Relaxed structures: P63/mmc Ti(10-11) on Pm-3m LaMg(100)

3 cells of Ti(10-11) on 3 of LaMg(100), with [2-1-1-3] along [011]; the film is strained by +3.5% and −2.1% in the plane and −1.0% along its normal. The learned potential PET-MAD placed the film on the substrate, for up to three pairs of terminations. DFT then relaxed up to 6 Å on each side of the interface, with the rest of the substrate held and the rest of the film rigid, and the same atoms of each slab alone.

The interface (La9Mg9Ti36), relaxed in r2SCAN+rVV10:
54
Lattice="3.9634 3.9634 0 -7.9269 3.9634 0 0 0 35.84" pbc="T T F"
La -3.967 3.962 6.777
La -0.004 3.962 6.777
La 3.96 3.962 6.777
Mg -1.983 1.981 8.621
Mg 1.98 1.981 8.621
Mg -1.983 5.944 8.621
La -3.968 3.964 10.589
La -0.005 3.964 10.589
La 3.959 3.964 10.589
Mg -2.188 1.776 12.522
Mg -5.85 6.034 12.645
Mg -1.855 6.12 12.62
La -3.617 4.058 14.409
La 0.013 0.247 14.47
La -0.41 3.614 14.549
Mg -1.716 6.333 15.995
Mg -5.669 6.066 16.089
Mg -2.548 1.433 16.173
Ti -0.508 0.656 18.022
Ti -1.877 3.473 18.038
Ti -3.333 5.913 18.139
Ti 0.935 3.202 18.392
Ti -5.694 4.372 18.432
Ti -0.379 5.859 18.485
Ti -2.189 1.481 20.166
Ti -3.585 4.082 20.239
Ti -4.911 6.748 20.209
Ti 0.58 1.275 20.576
Ti -0.721 3.944 20.578
Ti -2.103 6.549 20.602
Ti -3.982 2.14 22.404
Ti 1.308 3.465 22.411
Ti -5.308 4.783 22.416
Ti -1.174 1.996 22.802
Ti -2.495 4.638 22.802
Ti -3.817 7.28 22.802
Ti 0.892 1.552 24.613
Ti -5.713 2.873 24.613
Ti -0.429 4.194 24.613
Ti -2.895 2.693 25.002
Ti 2.389 4.014 25.002
Ti -4.217 5.335 25.002
Ti -0.832 2.244 26.795
Ti -2.153 4.886 26.795
Ti -3.474 7.529 26.795
Ti 1.973 2.025 27.242
Ti -4.633 3.346 27.242
Ti 0.652 4.668 27.242
Ti -2.497 2.978 28.855
Ti 2.788 4.299 28.855
Ti -3.818 5.62 28.855
Ti 0.3 2.816 29.259
Ti -6.306 4.137 29.259
Ti -1.021 5.458 29.259

The strained slab of P63/mmc Ti(10-11) alone (Ti36), relaxed in r2SCAN+rVV10:
36
Lattice="3.9634 3.9634 0 -7.9269 3.9634 0 0 0 25.6" pbc="T T F"
Ti -0.534 0.749 7.184
Ti -1.854 3.393 7.186
Ti -3.176 6.037 7.186
Ti 0.935 3.118 7.594
Ti -5.669 4.442 7.593
Ti -0.384 5.761 7.594
Ti -2.216 1.526 9.274
Ti -3.537 4.168 9.274
Ti -4.86 6.808 9.275
Ti 0.603 1.265 9.681
Ti -0.717 3.909 9.682
Ti -2.038 6.553 9.682
Ti -3.961 2.142 11.505
Ti 1.323 3.462 11.505
Ti -5.283 4.784 11.505
Ti -1.153 1.961 11.892
Ti -2.474 4.603 11.892
Ti -3.795 7.245 11.892
Ti 0.914 1.517 13.702
Ti -0.407 4.16 13.702
Ti -1.728 6.802 13.702
Ti -2.874 2.658 14.091
Ti 2.411 3.979 14.091
Ti -4.195 5.3 14.091
Ti -0.811 2.209 15.884
Ti -2.132 4.852 15.884
Ti -3.453 7.494 15.884
Ti -4.611 3.312 16.332
Ti 0.674 4.633 16.332
Ti -5.932 5.954 16.332
Ti -2.475 2.943 17.945
Ti 2.809 4.264 17.945
Ti -3.797 5.585 17.945
Ti 0.321 2.781 18.349
Ti -6.285 4.102 18.349
Ti -1 5.424 18.349

The interface (La9Mg9Ti36), relaxed in r2SCAN+rVV10:
54
Lattice="3.9634 3.9634 0 -7.9269 3.9634 0 0 0 38.4" pbc="T T F"
Mg -1.98 1.974 7.488
Mg -5.943 5.938 7.488
Mg -1.979 5.938 7.488
La -3.963 3.959 9.463
La 0 3.959 9.463
La -3.963 7.923 9.463
Mg -1.979 1.979 11.447
Mg -5.943 5.942 11.447
Mg -1.979 5.942 11.447
La -0.002 0.015 13.396
La -3.992 3.911 13.429
La 0.024 3.961 13.427
Mg -1.966 2.02 15.316
Mg -5.898 5.944 15.292
Mg -2.047 5.852 15.307
La -7.884 4.004 17.249
La 0.04 3.955 17.311
La -4.06 3.847 17.393
Ti -1.102 2.26 19.682
Ti -2.311 4.909 19.738
Ti 1.798 2.07 19.904
Ti -3.664 7.558 19.98
Ti 0.464 4.672 20.231
Ti -4.766 3.33 20.27
Ti -4.04 5.65 21.918
Ti -2.691 2.976 21.962
Ti 2.545 4.192 21.975
Ti 0.103 2.684 22.256
Ti -1.224 5.403 22.317
Ti -6.479 4.135 22.366
Ti -4.442 3.613 24.136
Ti 0.822 4.926 24.124
Ti 2.145 2.306 24.177
Ti -0.312 0.803 24.532
Ti -1.633 3.446 24.532
Ti -2.954 6.088 24.532
Ti 0.433 3.002 26.343
Ti -6.172 4.323 26.343
Ti -0.888 5.644 26.343
Ti -2.033 1.5 26.731
Ti -3.354 4.143 26.731
Ti -4.676 6.785 26.731
Ti 0.03 1.052 28.525
Ti -1.291 3.694 28.525
Ti -2.612 6.336 28.525
Ti -3.77 2.154 28.972
Ti 1.514 3.475 28.972
Ti -5.092 4.796 28.972
Ti -1.635 1.785 30.585
Ti -2.956 4.428 30.585
Ti -4.277 7.07 30.585
Ti 1.162 1.624 30.989
Ti -5.444 2.945 30.989
Ti -0.159 4.266 30.989
